Relaxed structures: Ba2AuO2Br

In Ba2AuO2Br, every O atom was replaced by S or Se. Each began in the structure of Ba2AuO2Br, and the atoms and the lattice relaxed within its symmetry.

Ba2AuO2Br (R-3m), relaxed in PBEsol (GPAW):
{"group": "R-3m", "cell": {"a": 4.319, "c": 29.682}, "sites": [["Au", "3a", 0, 0, 0], ["Ba", "6c", 0, 0, 0.2457], ["Br", "3b", 0, 0, 0.5], ["O", "6c", 0, 0, 0.0679]]}

Ba2AuO2Br (R-3m), relaxed in BEEF-vdW (VASP):
{"group": "R-3m", "cell": {"a": 4.385, "c": 30.628}, "sites": [["Au", "3a", 0, 0, 0], ["Ba", "6c", 0, 0, 0.2465], ["Br", "3b", 0, 0, 0.5], ["O", "6c", 0, 0, 0.0667]]}

Ba2AuO2Br (R-3m), relaxed in SCAN (VASP):
{"group": "R-3m", "cell": {"a": 4.344, "c": 29.604}, "sites": [["Au", "3a", 0, 0, 0], ["Ba", "6c", 0, 0, 0.2468], ["Br", "3b", 0, 0, 0.5], ["O", "6c", 0, 0, 0.067]]}

Ba2AuS2Br (R-3m), relaxed in BEEF-vdW (VASP):
{"group": "R-3m", "cell": {"a": 5.062, "c": 32.102}, "sites": [["Au", "3a", 0, 0, 0], ["Ba", "6c", 0, 0, 0.2363], ["Br", "3b", 0, 0, 0.5], ["S", "6c", 0, 0, 0.0724]]}

Ba2AuS2Br (R-3m), relaxed in SCAN (VASP):
{"group": "R-3m", "cell": {"a": 5.095, "c": 29.832}, "sites": [["Au", "3a", 0, 0, 0], ["Ba", "6c", 0, 0, 0.2355], ["Br", "3b", 0, 0, 0.5], ["S", "6c", 0, 0, 0.0759]]}

Ba2AuS2Br (R-3m), relaxed in HSE06 (VASP):
{"group": "R-3m", "cell": {"a": 5.028, "c": 31.431}, "sites": [["Au", "3a", 0, 0, 0], ["Ba", "6c", 0, 0, 0.2355], ["Br", "3b", 0, 0, 0.5], ["S", "6c", 0, 0, 0.0729]]}

Ba2AuSe2Br (R-3m), unstable to distortion according to a learned potential, relaxed in PBEsol (GPAW):
{"group": "R-3m", "cell": {"a": 5.508, "c": 25.858}, "sites": [["Au", "3a", 0, 0, 0], ["Ba", "6c", 0, 0, 0.2253], ["Br", "3b", 0, 0, 0.5], ["Se", "6c", 0, 0, 0.093]]}

Ba2AuSe2Br (R-3m), unstable to distortion according to a learned potential, relaxed in SCAN (VASP):
{"group": "R-3m", "cell": {"a": 5.537, "c": 26.116}, "sites": [["Au", "3a", 0, 0, 0], ["Ba", "6c", 0, 0, 0.227], ["Br", "3b", 0, 0, 0.5], ["Se", "6c", 0, 0, 0.0909]]}
